Relaxed crystal structures

KScSeS (R3m), relaxed in r2SCAN+rVV10:
{"group": "R3m", "cell": {"a": 3.891, "c": 22.1}, "sites": [["K", "3a", 0, 0, 0], ["Sc", "3a", 0, 0, 0.4939], ["Se", "3a", 0, 0, 0.2295], ["S", "3a", 0, 0, 0.7656]]}

KScSeS (P2/m), relaxed in r2SCAN+rVV10:
{"group": "P2/m", "cell": {"a": 6.74, "b": 3.893, "c": 7.72, "beta": 106.96}, "sites": [["K", "1g", 0.5, 0, 0.5], ["K", "1f", 0, 0.5, 0.5], ["Sc", "1a", 0, 0, 0], ["Sc", "1e", 0.5, 0.5, 0], ["Se", "2m", 0.7339, 0, 0.2032], ["S", "2n", 0.23, 0.5, 0.1872]]}

KScSeS (R-3m), relaxed in r2SCAN+rVV10:
{"group": "R-3m", "cell": {"a": 3.891, "c": 44.198}, "sites": [["K", "3a", 0, 0, 0], ["K", "3b", 0, 0, 0.5], ["Sc", "6c", 0, 0, 0.753], ["Se", "6c", 0, 0, 0.3852], ["S", "6c", 0, 0, 0.1171]]}

K2Sc2Se3S (Pm), relaxed in r2SCAN+rVV10:
{"group": "Pm", "cell": {"a": 6.811, "b": 3.933, "c": 7.782, "beta": 106.99}, "sites": [["K", "1a", 0.743, 0, 0.503], ["K", "1b", 0.2567, 0.5, 0.509], ["Sc", "1a", 0.2513, 0, 0.9971], ["Sc", "1b", 0.7422, 0.5, 0.9968], ["Se", "1a", 0.9815, 0, 0.1986], ["Se", "1b", 0.0135, 0.5, 0.7988], ["Se", "1b", 0.48, 0.5, 0.1997], ["S", "1a", 0.5188, 0, 0.8135]]}

K2Sc2Se3S (R3m), relaxed in r2SCAN+rVV10:
{"group": "R3m", "cell": {"a": 3.932, "c": 44.626}, "sites": [["K", "3a", 0, 0, 0], ["K", "3a", 0, 0, 0.5027], ["Sc", "3a", 0, 0, 0.7514], ["Sc", "3a", 0, 0, 0.2544], ["Se", "3a", 0, 0, 0.3845], ["Se", "3a", 0, 0, 0.1183], ["Se", "3a", 0, 0, 0.8872], ["S", "3a", 0, 0, 0.6179]]}

K2Sc2Se3S (P21/m), relaxed in r2SCAN+rVV10:
{"group": "P2_1/m", "cell": {"a": 13.632, "b": 3.934, "c": 7.774, "beta": 107.03}, "sites": [["K", "2e", 0.3736, 0.25, 0.4998], ["K", "2e", 0.8834, 0.25, 0.5069], ["Sc", "2e", 0.1183, 0.25, -0.0022], ["Sc", "2e", 0.6277, 0.25, 0.0022], ["Se", "2e", 0.4903, 0.25, 0.1972], ["Se", "2e", 0.2536, 0.25, 0.797], ["Se", "2e", 0.7621, 0.25, 0.8022], ["S", "2e", 0.9902, 0.25, 0.1883]]}
